Relaxed structures: Rb2ZnPo2

In Rb2ZnPo2, one Zn atom in 6 was replaced by B or Ga. All runs used one cell of 30 atoms, in which the atoms and the lattice relaxed.

Rb2ZnPo2 (Ibam), relaxed in HSE06:
{"group": "Ibam", "cell": {"a": 7.751, "b": 14.989, "c": 7.301}, "sites": [["Po", "8j", 0.1863, 0.1042, 0], ["Rb", "8j", 0.1836, 0.3597, 0], ["Zn", "4a", 0, 0, 0.25]]}

B substituting for Zn in Rb2ZnPo2 (Ibam), 1 in 6, spin-polarized, relaxed in r2SCAN:
{"group": "C2", "cell": {"a": 10.558, "b": 14.911, "c": 16.376, "beta": 105.23}, "sites": [["B", "2a", 0, 0.7492, 0], ["Po", "4c", 0.04, 0.6491, 0.1349], ["Po", "4c", 0.0415, 0.3555, 0.6463], ["Po", "4c", 0.1257, 0.8555, 0.6899], ["Po", "4c", 0.1261, 0.1457, 0.1866], ["Po", "4c", 0.1945, 0.8484, 0.9828], ["Po", "4c", 0.2086, 0.1457, 0.4788], ["Rb", "4c", 0.0386, 0.6105, 0.6466], ["Rb", "4c", 0.0386, 0.3906, 0.142], ["Rb", "4c", 0.1272, 0.8897, 0.189], ["Rb", "4c", 0.1296, 0.1114, 0.6906], ["Rb", "4c", 0.205, 0.1069, 0.9785], ["Rb", "4c", 0.2056, 0.8908, 0.4783], ["Zn", "2b", 0, 0.2504, 0.5], ["Zn", "4c", 0.1658, 0.7498, 0.8355], ["Zn", "4c", 0.1666, 0.2506, 0.3326]]}

B substituting for Zn in Rb2ZnPo2 (Ibam), 1 in 6, spin-polarized, relaxed in PBEsol:
{"group": "C2", "cell": {"a": 10.438, "b": 14.715, "c": 16.211, "beta": 105.39}, "sites": [["B", "2a", 0, 0.7485, 0], ["Po", "4c", 0.0401, 0.6495, 0.1321], ["Po", "4c", 0.0416, 0.3566, 0.6465], ["Po", "4c", 0.1255, 0.8566, 0.6898], ["Po", "4c", 0.126, 0.145, 0.1864], ["Po", "4c", 0.1905, 0.8477, 0.9838], ["Po", "4c", 0.209, 0.1447, 0.4788], ["Rb", "4c", 0.0385, 0.6111, 0.6467], ["Rb", "4c", 0.0393, 0.3902, 0.1421], ["Rb", "4c", 0.1279, 0.8898, 0.1902], ["Rb", "4c", 0.1292, 0.112, 0.6904], ["Rb", "4c", 0.2036, 0.1067, 0.9786], ["Rb", "4c", 0.2061, 0.8902, 0.4785], ["Zn", "2b", 0, 0.2504, 0.5], ["Zn", "4c", 0.1656, 0.7499, 0.8352], ["Zn", "4c", 0.1665, 0.2506, 0.3328]]}

Ga substituting for Zn in Rb2ZnPo2 (Ibam), 1 in 6, spin-polarized, relaxed in r2SCAN:
{"group": "C2", "cell": {"a": 10.633, "b": 14.993, "c": 16.542, "beta": 105.59}, "sites": [["Ga", "2a", 0, 0.7514, 0], ["Po", "4c", 0.0403, 0.6434, 0.1522], ["Po", "4c", 0.042, 0.353, 0.6451], ["Po", "4c", 0.1246, 0.1459, 0.1876], ["Po", "4c", 0.1259, 0.8535, 0.6866], ["Po", "4c", 0.2069, 0.1447, 0.4785], ["Po", "4c", 0.2149, 0.8596, 0.9752], ["Rb", "4c", 0.037, 0.3905, 0.1475], ["Rb", "4c", 0.0411, 0.6088, 0.6419], ["Rb", "4c", 0.1265, 0.1084, 0.6874], ["Rb", "4c", 0.1266, 0.8905, 0.1884], ["Rb", "4c", 0.2066, 0.889, 0.4782], ["Rb", "4c", 0.2076, 0.1129, 0.9778], ["Zn", "2b", 0, 0.249, 0.5], ["Zn", "4c", 0.1659, 0.2492, 0.3336], ["Zn", "4c", 0.1675, 0.7505, 0.8318]]}

Ga substituting for Zn in Rb2ZnPo2 (Ibam), 1 in 6, spin-polarized, relaxed in PBEsol:
{"group": "C2", "cell": {"a": 10.506, "b": 14.795, "c": 16.355, "beta": 105.71}, "sites": [["Ga", "2a", 0, 0.751, 0], ["Po", "4c", 0.0408, 0.6423, 0.1514], ["Po", "4c", 0.0419, 0.3545, 0.6455], ["Po", "4c", 0.1248, 0.1447, 0.1874], ["Po", "4c", 0.1255, 0.8549, 0.687], ["Po", "4c", 0.2076, 0.144, 0.4787], ["Po", "4c", 0.2146, 0.8598, 0.9762], ["Rb", "4c", 0.0379, 0.3897, 0.147], ["Rb", "4c", 0.0408, 0.6096, 0.6425], ["Rb", "4c", 0.1263, 0.1095, 0.6874], ["Rb", "4c", 0.1269, 0.8899, 0.1887], ["Rb", "4c", 0.2068, 0.8888, 0.4783], ["Rb", "4c", 0.2069, 0.1126, 0.9779], ["Zn", "2b", 0, 0.2493, 0.5], ["Zn", "4c", 0.1662, 0.2495, 0.3335], ["Zn", "4c", 0.1672, 0.7504, 0.8322]]}
